Relaxed crystal structures

Mg3HgTe4 (P-43m), relaxed in r2SCAN+rVV10:
{"group": "P-43m", "cell": {"a": 6.459}, "sites": [["Mg", "3c", 0, 0.5, 0.5], ["Hg", "1a", 0, 0, 0], ["Te", "4e", 0.2538, 0.2538, 0.2538]]}

ZnBe3Se4 (P-43m), relaxed in r2SCAN+rVV10:
{"group": "P-43m", "cell": {"a": 5.277}, "sites": [["Zn", "1a", 0, 0, 0], ["Be", "3c", 0, 0.5, 0.5], ["Se", "4e", 0.2618, 0.2618, 0.2618]]}

Ba3ZnO4 (R-3c), relaxed in r2SCAN+rVV10:
{"group": "R-3c", "cell": {"a": 7.873, "c": 16.406}, "sites": [["Ba", "18e", 0.412, 0, 0.25], ["Zn", "6a", 0, 0, 0.25], ["O", "6b", 0, 0, 0], ["O", "18e", 0.7618, 0, 0.25]]}

Mg3HgS4 (P-43m), relaxed in r2SCAN+rVV10:
{"group": "P-43m", "cell": {"a": 5.705}, "sites": [["Mg", "3c", 0, 0.5, 0.5], ["Hg", "1a", 0, 0, 0], ["S", "4e", 0.2587, 0.2587, 0.2587]]}

Sr3CdO4 (Pm-3m), relaxed in r2SCAN+rVV10:
{"group": "Pm-3m", "cell": {"a": 5.034}, "sites": [["Sr", "3c", 0, 0.5, 0.5], ["Cd", "1a", 0, 0, 0], ["O", "1b", 0.5, 0.5, 0.5], ["O", "3d", 0.5, 0, 0]]}

Mg3CdTe4 (P-43m), relaxed in r2SCAN+rVV10:
{"group": "P-43m", "cell": {"a": 6.458}, "sites": [["Mg", "3c", 0, 0.5, 0.5], ["Cd", "1a", 0, 0, 0], ["Te", "4e", 0.253, 0.253, 0.253]]}

Mg3ZnS4 (P-43m), relaxed in r2SCAN+rVV10:
{"group": "P-43m", "cell": {"a": 5.579}, "sites": [["Mg", "3c", 0, 0.5, 0.5], ["Zn", "1a", 0, 0, 0], ["S", "4e", 0.2436, 0.2436, 0.2436]]}

Mg3CdO4 (Pmn21), relaxed in r2SCAN+rVV10:
{"group": "Pmn2_1", "cell": {"a": 6.691, "b": 5.786, "c": 5.252}, "sites": [["Mg", "2a", 0, 0.1746, 0], ["Mg", "4b", 0.2487, 0.6643, 0.0006], ["Cd", "2a", 0, 0.8357, 0.5055], ["O", "2a", 0, 0.1979, 0.6252], ["O", "2a", 0, 0.8402, 0.0792], ["O", "4b", 0.2311, 0.3457, 0.1266]]}

Ca3CdO4 (Cmmm), relaxed in r2SCAN+rVV10:
{"group": "Cmmm", "cell": {"a": 6.692, "b": 9.505, "c": 3.372}, "sites": [["Ca", "2a", 0, 0, 0], ["Ca", "4f", 0.25, 0.25, 0.5], ["Cd", "2b", 0.5, 0, 0], ["O", "4h", 0.2478, 0, 0.5], ["O", "4i", 0, 0.2474, 0]]}

Mg3ZnO4 (Pm-3m), relaxed in r2SCAN+rVV10:
{"group": "Pm-3m", "cell": {"a": 4.213}, "sites": [["Mg", "3c", 0, 0.5, 0.5], ["Zn", "1a", 0, 0, 0], ["O", "1b", 0.5, 0.5, 0.5], ["O", "3d", 0.5, 0, 0]]}
